Relaxed structures from a DFT study of gaseous Ge(SiCl3)Cl3; name: trichloro(trichlorosilyl)germane

They can include metastable forms and fragments. An ion may have rearranged or come apart. Learned potentials proposed many of the starting structures.

The cation of Ge(SiCl3)Cl3 (6 Cl, 1 Ge and 1 Si atoms, charge +1, doublet), relaxed in ωB97X-D3(BJ):
8
pbc="F F F"
Ge -0.099 0.379 1.236
Cl 1.318 1 -1.993
Si 0.104 -0.395 -1.293
Cl -1.792 -0.292 -1.848
Cl 0.866 -2.203 -1.049
Cl -0.896 2.29 1.043
Cl -1.377 -1.059 2.026
Cl 1.876 0.28 1.877

The anion of Ge(SiCl3)Cl3 (6 Cl, 1 Ge and 1 Si atoms, charge -1, doublet), relaxed in ωB97X-D3(BJ):
8
pbc="F F F"
Ge -0.54 0.522 1.202
Cl 1.526 0.821 -1.9
Si 0.16 -0.355 -0.911
Cl -1.457 -0.544 -2.177
Cl 1.024 -2.217 -0.81
Cl -0.727 2.73 0.419
Cl -1.413 -1.524 1.964
Cl 1.427 0.567 2.213

The neutral form of Ge(SiCl3)Cl2 (5 Cl, 1 Ge and 1 Si atoms, doublet), relaxed in ωB97X-D3(BJ):
7
pbc="F F F"
Ge -0.562 1.29 -0.538
Cl -1.187 -1.121 2.034
Si -0.15 -0.905 0.308
Cl -0.8 -2.244 -1.066
Cl 1.825 -1.169 0.653
Cl 0.64 1.491 -2.307
Cl 0.234 2.657 0.916

The cation of Ge(SiCl3)Cl2 (5 Cl, 1 Ge and 1 Si atoms, charge +1, singlet), relaxed in ωB97X-D3(BJ):
7
pbc="F F F"
Ge 0 1.175 -0.43
Cl -1.138 -0.998 2.051
Si -0.032 -1.1 0.404
Cl -0.829 -2.142 -1.088
Cl 1.906 -1.436 0.717
Cl 0.376 1.656 -2.402
Cl -0.284 2.845 0.749

The anion of Ge(SiCl3)Cl2 (5 Cl, 1 Ge and 1 Si atoms, charge -1, singlet), relaxed in ωB97X-D3(BJ):
7
pbc="F F F"
Ge -1.098 1.291 -0.632
Cl -0.879 -1.283 2.095
Si -0.059 -0.73 0.255
Cl -0.423 -2.391 -0.957
Cl 1.983 -0.771 0.575
Cl 0.478 1.36 -2.282
Cl -0.002 2.525 0.946
